Relaxed structures from a DFT study of these cases:
- the reaction N-H* + Ru(C6H6)(chd) → N-Ru(chd)(C6H6·H)* (Ru(C6H6)(chd) = (benzene)(1,3-cyclohexadiene)ruthenium) on amorphous Si3N4 with 4.3 NH2 and 4.3 NH per nm²
- the reaction Ru(C6H6)(chd) → Ru(C6H6)* + chd (Ru(C6H6)(chd) = (benzene)(1,3-cyclohexadiene)ruthenium) on amorphous Si3N4 with 4.3 NH2 and 4.3 NH per nm²
- the reaction N-H* + Ru(C6H6)(chd) → N-Ru(C6H6)(chd·H)* (Ru(C6H6)(chd) = (benzene)(1,3-cyclohexadiene)ruthenium) on amorphous Si3N4 with 4.3 NH2 and 4.3 NH per nm²
- (benzene)(1,3-cyclohexadiene)ruthenium adsorbed on amorphous Si3N4 with 4.3 NH2 and 4.3 NH per nm²

They can include metastable forms and reference structures, such as a clean host or a free molecule. Learned potentials proposed many of the starting structures, and made any amorphous part.

A slab (H28N46Si31), relaxed in r2SCAN+rVV10 with the first 39 atoms held:
105
Lattice="10.7284 0 0 0.5929 10.8538 0 0 0 30" pbc="T T F"
H 2.188 4.547 6
H 5.754 2.33 6.18
H 10.494 4.26 6.169
H 3.997 7.335 6.398
H 6.981 8.052 6.418
H 3.483 2.948 6.589
H 6.258 10.457 6.727
H 5.228 4.858 6.786
Si 1.007 4.578 6.898
H 1.956 8.568 7.009
H 10.335 1.802 7.178
N 3.734 6.919 7.282
Si 5.192 1.868 7.478
N 3.711 2.662 7.536
N 8.811 6.255 7.483
H 2.967 10.382 7.474
N 5.474 0.144 7.553
H 8.732 0.884 7.606
H 11.187 8.916 7.608
N 0.959 6.191 7.706
Si 7.428 7.49 7.714
N 8.138 0.096 7.828
Si 4.791 5.75 7.882
Si 2.231 7.385 7.867
N 10.335 8.554 8.019
N 1.193 3.546 8.276
Si 10.277 6.88 8.401
N 3.258 10.443 8.433
Si 10.619 2.415 8.501
N 6.178 6.616 8.522
Si 6.696 0.455 8.708
N 6.376 2.136 8.84
Si 2.89 3.427 8.774
Si 9.291 9.658 8.783
Si 8.696 4.95 8.914
N 7.897 8.588 8.904
N 9.094 3.269 8.985
N 3.942 4.813 9.137
N 2.371 7.853 9.543
Si 2.26 0.795 9.616
N 0.538 1.137 9.562
Si 3.485 9.261 9.629
Si 7.496 3.029 9.838
N 9.803 5.959 9.787
N 7.273 4.74 9.891
N 3.076 2.261 9.996
N 4.979 8.625 10.001
Si 6.639 8.916 10.04
Si 6.424 6.199 10.216
N 7.1 10.53 10.344
N 9.643 10.52 10.316
Si 3.916 5.1 10.822
N 3.425 10.559 10.807
Si 10.523 0.268 10.898
Si 1.961 7.07 11.101
N 7.041 7.587 11.096
N 5.013 6.284 11.249
N 2.29 5.348 11.266
Si 10.039 5.742 11.449
N 7.787 2.46 11.458
Si 8.422 10.339 11.51
Si 3.652 2.448 11.62
N 4.63 3.793 11.595
Si 4.697 7.944 11.616
N 0.963 9.683 11.612
N 10.531 4.113 11.832
N 11.107 7.057 11.76
N 3.031 7.994 12.142
N 4.74 1.269 12.238
N 10.478 1.355 12.27
Si 9.434 2.775 12.275
Si 4.378 10.705 12.261
Si 1.469 4.263 12.396
Si 10.634 8.578 12.423
N 8.956 8.865 12.377
Si 6.447 1.776 12.541
H 5.077 4.028 12.475
N 8.725 6.02 12.51
Si 7.92 7.507 12.541
N 2.223 2.694 12.581
N 5.264 9.277 12.586
Si 2.143 9.368 12.838
N 7.384 0.392 12.899
Si 1.268 1.398 13.224
H 8.592 5.325 13.236
N 2.944 10.831 13.316
H 5.75 9.112 13.46
H 7.841 10.671 13.718
N 6.191 2.855 13.842
N 9.002 3.202 13.908
N 0.857 8.815 13.877
N 1.616 4.98 13.954
N 7.039 7.631 14.037
H 1.298 5.932 14.064
H 6.902 3.479 14.188
H 6.43 6.857 14.274
H 8.555 2.445 14.415
H 5.353 2.804 14.395
H 9.848 3.43 14.422
H 0.964 8.148 14.627
H 1.361 4.408 14.748
N 0.783 1.826 14.832
H 7.625 7.833 14.837
H 10.731 1.274 15.169
H 1.54 1.718 15.497

A slab (H28N46Si31), relaxed in r2SCAN+rVV10 with the first 39 atoms held:
105
Lattice="10.7284 0 0 0.5929 10.8538 0 0 0 30" pbc="T T F"
H 2.188 4.547 6
H 5.754 2.33 6.18
H 10.494 4.26 6.169
H 3.997 7.335 6.398
H 6.981 8.052 6.418
H 3.483 2.948 6.589
H 6.258 10.457 6.727
H 5.228 4.858 6.786
Si 1.007 4.578 6.898
H 1.956 8.568 7.009
H 10.335 1.802 7.178
N 3.734 6.919 7.282
Si 5.192 1.868 7.478
N 3.711 2.662 7.536
N 8.811 6.255 7.483
H 2.967 10.382 7.474
N 5.474 0.144 7.553
H 8.732 0.884 7.606
H 11.187 8.916 7.608
N 0.959 6.191 7.706
Si 7.428 7.49 7.714
N 8.138 0.096 7.828
Si 4.791 5.75 7.882
Si 2.231 7.385 7.867
N 10.335 8.554 8.019
N 1.193 3.546 8.276
Si 10.277 6.88 8.401
N 3.258 10.443 8.433
Si 10.619 2.415 8.501
N 6.178 6.616 8.522
Si 6.696 0.455 8.708
N 6.376 2.136 8.84
Si 2.89 3.427 8.774
Si 9.291 9.658 8.783
Si 8.696 4.95 8.914
N 7.897 8.588 8.904
N 9.094 3.269 8.985
N 3.942 4.813 9.137
N 2.371 7.853 9.543
Si 2.26 0.795 9.617
N 0.538 1.134 9.559
Si 3.486 9.26 9.627
Si 7.498 3.028 9.838
N 9.798 5.967 9.785
N 7.274 4.739 9.891
N 3.065 2.267 10.008
N 4.98 8.624 9.998
Si 6.639 8.916 10.039
Si 6.424 6.198 10.215
N 7.101 10.53 10.345
N 9.644 10.517 10.316
Si 3.917 5.095 10.823
N 3.43 10.558 10.804
Si 10.525 0.267 10.897
Si 1.964 7.064 11.102
N 7.038 7.587 11.096
N 5.012 6.282 11.247
N 2.292 5.34 11.269
Si 10.035 5.744 11.443
N 7.791 2.458 11.457
Si 8.424 10.337 11.511
Si 3.647 2.452 11.635
N 4.627 3.793 11.603
Si 4.702 7.943 11.612
N 0.966 9.68 11.61
N 10.526 4.113 11.802
N 11.11 7.051 11.763
N 3.035 7.988 12.145
N 4.742 1.272 12.245
N 10.485 1.357 12.265
Si 9.44 2.776 12.275
Si 4.383 10.705 12.258
Si 1.443 4.257 12.397
Si 10.638 8.575 12.423
N 8.958 8.861 12.376
Si 6.455 1.777 12.538
H 5.103 4.013 12.473
N 8.725 6.019 12.507
Si 7.92 7.505 12.54
N 2.225 2.705 12.619
N 5.269 9.276 12.58
Si 2.148 9.367 12.837
N 7.386 0.39 12.9
Si 1.265 1.388 13.243
H 8.592 5.324 13.234
N 2.954 10.827 13.31
H 5.753 9.113 13.457
H 7.844 10.667 13.718
N 6.212 2.892 13.816
N 9.042 3.229 13.908
N 0.862 8.813 13.875
N 1.378 4.944 13.981
H 1.266 5.948 14.02
N 7.033 7.624 14.034
H 6.989 3.426 14.178
H 6.411 6.851 14.242
H 9.888 3.561 14.369
H 8.692 2.457 14.465
H 5.469 2.728 14.477
H 2.098 4.649 14.623
H 0.96 8.156 14.634
N 0.745 1.726 14.849
H 7.624 7.779 14.841
H 10.694 1.151 15.142
H 1.48 1.629 15.537

A slab (C12H42N46RuSi31), relaxed in r2SCAN+rVV10 with the first 39 atoms held:
132
Lattice="10.7284 0 0 0.5929 10.8538 0 0 0 30" pbc="T T F"
H 2.188 4.547 6
H 5.754 2.33 6.18
H 10.494 4.26 6.169
H 3.997 7.335 6.398
H 6.981 8.052 6.418
H 3.483 2.948 6.589
H 6.258 10.457 6.727
H 5.228 4.858 6.786
Si 1.007 4.578 6.898
H 1.956 8.568 7.009
H 10.335 1.802 7.178
N 3.734 6.919 7.282
Si 5.192 1.868 7.478
N 3.711 2.662 7.536
N 8.811 6.255 7.483
H 2.967 10.382 7.474
N 5.474 0.144 7.553
H 8.732 0.884 7.606
H 11.187 8.916 7.608
N 0.959 6.191 7.706
Si 7.428 7.49 7.714
N 8.138 0.096 7.828
Si 4.791 5.75 7.882
Si 2.231 7.385 7.867
N 10.335 8.554 8.019
N 1.193 3.546 8.276
Si 10.277 6.88 8.401
N 3.258 10.443 8.433
Si 10.619 2.415 8.501
N 6.178 6.616 8.522
Si 6.696 0.455 8.708
N 6.376 2.136 8.84
Si 2.89 3.427 8.774
Si 9.291 9.658 8.783
Si 8.696 4.95 8.914
N 7.897 8.588 8.904
N 9.094 3.269 8.985
N 3.942 4.813 9.137
N 2.371 7.853 9.543
Si 2.263 0.794 9.615
N 0.54 1.139 9.569
Si 3.484 9.26 9.631
Si 7.498 3.028 9.836
N 9.795 5.969 9.782
N 7.274 4.739 9.893
N 3.094 2.251 9.981
N 4.979 8.629 10.004
Si 6.639 8.916 10.04
Si 6.424 6.198 10.216
N 7.105 10.529 10.346
N 9.649 10.514 10.319
Si 3.922 5.094 10.828
N 3.423 10.56 10.813
Si 10.527 0.263 10.902
Si 1.967 7.064 11.106
N 7.036 7.589 11.1
N 2.302 5.343 11.293
N 5.014 6.283 11.251
Si 10.037 5.737 11.437
N 7.794 2.451 11.453
Si 8.427 10.328 11.512
Si 3.672 2.444 11.599
N 4.651 3.786 11.585
Si 4.704 7.944 11.619
N 0.963 9.682 11.624
N 10.516 4.093 11.754
N 11.108 7.05 11.751
N 3.036 7.994 12.145
N 4.749 1.266 12.242
N 10.487 1.354 12.283
Si 9.439 2.775 12.257
Si 4.383 10.706 12.265
Si 1.433 4.247 12.391
Si 10.638 8.565 12.428
N 8.96 8.854 12.379
Si 6.465 1.768 12.542
N 2.226 2.692 12.528
H 5.116 3.99 12.466
N 8.731 6.016 12.506
Si 7.921 7.499 12.544
N 5.261 9.277 12.595
Si 2.144 9.361 12.847
N 7.395 0.38 12.899
Si 1.295 1.407 13.194
H 8.577 5.315 13.222
N 2.942 10.834 13.327
H 5.761 9.116 13.463
H 7.879 10.672 13.73
N 6.227 2.879 13.817
N 9.065 3.241 13.89
N 0.865 8.792 13.883
N 1.304 4.847 13.989
H 1.159 5.852 14.019
N 7.03 7.609 14.035
H 6.993 3.44 14.158
H 6.408 6.835 14.242
H 9.849 3.72 14.33
H 8.693 2.536 14.514
H 5.533 2.678 14.522
H 4.677 4.923 14.501
H 3.303 3.083 14.614
H 0.975 8.098 14.61
H 7.616 7.766 14.845
N 0.945 1.877 14.868
H 10.706 1.7 15.115
H 1.498 1.281 15.479
C 4.226 4.853 15.504
H 3.544 5.711 15.529
C 3.432 3.537 15.599
Ru 1.358 3.994 15.791
H 9.903 6.431 16.294
C 5.28 5.046 16.547
H 3.463 1.574 16.555
C 3.919 2.561 16.565
H 8.943 4.363 16.616
H 5.786 6.007 16.578
H 1.64 6.705 16.596
C 1.13 5.787 16.891
C 10.369 5.928 17.149
H 10.318 2.422 17.349
C 10.744 3.427 17.328
C 5.586 4.099 17.448
C 9.716 4.547 17.372
C 4.905 2.821 17.453
C 1.899 4.852 17.647
C 1.297 3.591 17.924
H 2.939 5.024 17.901
H 10.197 6.578 18.017
H 5.214 2.065 18.166
H 6.354 4.284 18.191
H 9.198 4.517 18.339
H 1.85 2.794 18.405

A slab (C12H42N46RuSi31), relaxed in r2SCAN+rVV10 with the first 39 atoms held:
132
Lattice="10.7284 0 0 0.5929 10.8538 0 0 0 30" pbc="T T F"
H 2.188 4.547 6
H 5.754 2.33 6.18
H 10.494 4.26 6.169
H 3.997 7.335 6.398
H 6.981 8.052 6.418
H 3.483 2.948 6.589
H 6.258 10.457 6.727
H 5.228 4.858 6.786
Si 1.007 4.578 6.898
H 1.956 8.568 7.009
H 10.335 1.802 7.178
N 3.734 6.919 7.282
Si 5.192 1.868 7.478
N 3.711 2.662 7.536
N 8.811 6.255 7.483
H 2.967 10.382 7.474
N 5.474 0.144 7.553
H 8.732 0.884 7.606
H 11.187 8.916 7.608
N 0.959 6.191 7.706
Si 7.428 7.49 7.714
N 8.138 0.096 7.828
Si 4.791 5.75 7.882
Si 2.231 7.385 7.867
N 10.335 8.554 8.019
N 1.193 3.546 8.276
Si 10.277 6.88 8.401
N 3.258 10.443 8.433
Si 10.619 2.415 8.501
N 6.178 6.616 8.522
Si 6.696 0.455 8.708
N 6.376 2.136 8.84
Si 2.89 3.427 8.774
Si 9.291 9.658 8.783
Si 8.696 4.95 8.914
N 7.897 8.588 8.904
N 9.094 3.269 8.985
N 3.942 4.813 9.137
N 2.371 7.853 9.543
Si 2.262 0.793 9.616
N 0.541 1.14 9.565
Si 3.489 9.261 9.63
Si 7.497 3.028 9.839
N 9.798 5.965 9.781
N 7.277 4.742 9.898
N 3.087 2.255 9.987
N 4.982 8.626 10.005
Si 6.643 8.916 10.045
Si 6.426 6.202 10.218
N 7.103 10.53 10.345
N 9.647 10.517 10.319
Si 3.924 5.097 10.824
N 3.429 10.559 10.81
Si 10.527 0.266 10.901
Si 1.96 7.076 11.104
N 7.041 7.588 11.107
N 5.013 6.286 11.25
N 2.301 5.347 11.29
Si 10.022 5.755 11.438
N 7.79 2.452 11.455
Si 8.424 10.336 11.515
Si 3.661 2.447 11.607
N 4.636 3.793 11.596
Si 4.704 7.946 11.622
N 0.968 9.682 11.613
N 11.101 7.061 11.743
N 10.496 4.107 11.784
N 3.035 7.992 12.149
N 4.74 1.274 12.246
N 10.487 1.358 12.276
Si 9.424 2.764 12.271
Si 1.411 4.239 12.333
Si 4.383 10.709 12.267
Si 10.638 8.578 12.431
N 8.959 8.863 12.382
N 2.204 2.707 12.534
H 5.111 4.001 12.471
N 8.742 6.032 12.533
Si 6.456 1.778 12.556
Si 7.916 7.512 12.563
N 5.262 9.279 12.594
Si 2.144 9.37 12.845
N 7.383 0.386 12.898
Si 1.281 1.405 13.224
H 8.538 5.293 13.198
N 2.944 10.841 13.32
H 5.738 9.109 13.475
H 7.893 10.692 13.742
N 6.223 2.875 13.83
N 9.035 3.213 13.891
N 0.866 8.812 13.876
N 1.252 4.948 13.951
H 0.415 5.522 14.007
H 6.934 3.514 14.147
N 7.035 7.623 14.054
H 2.022 5.571 14.179
H 3.433 3.518 14.268
H 6.475 6.82 14.32
H 5.425 2.824 14.446
H 8.538 2.531 14.451
H 9.802 3.584 14.455
H 0.964 8.159 14.64
H 4.36 5.781 14.672
H 7.613 7.872 14.848
N 0.912 1.797 14.901
H 10.654 1.711 15.117
C 3.547 3.866 15.286
H 1.394 1.133 15.499
C 4.262 5.079 15.502
H 10.636 6.783 15.691
H 8.835 5.365 15.884
Ru 1.404 3.841 15.962
H 3.26 1.873 16.142
C 3.408 2.926 16.371
H 9.414 3.066 16.56
C 9.509 5.262 16.743
C 4.838 5.363 16.711
C 10.622 6.32 16.687
C 10.128 3.87 16.754
H 5.362 6.299 16.869
C 1.248 5.697 16.979
H 2.088 6.391 16.966
H 10.422 7.144 17.384
C 4.124 3.214 17.579
H 8.885 5.407 17.634
C 0.378 3.581 17.772
C 4.787 4.397 17.754
C 1.358 4.61 17.904
H 4.14 2.468 18.368
H 0.396 2.684 18.382
H 2.209 4.502 18.564
H 5.305 4.593 18.686
